Relaxed crystal structures

MnAl2Si (P21/c), no spin, relaxed in r2SCAN:
{"group": "P2_1/n", "cell": {"a": 6.259, "b": 6.275, "c": 6.046, "beta": 86.71}, "sites": [["Mn", "4e", 0.343, 0.3435, 0.0154], ["Al", "2c", 0, 0.5, 0], ["Al", "2b", 0.5, 0, 0], ["Si", "4e", 0.1526, 0.1546, 0.2755], ["Al", "4e", 0.1509, 0.1492, 0.7497]]}
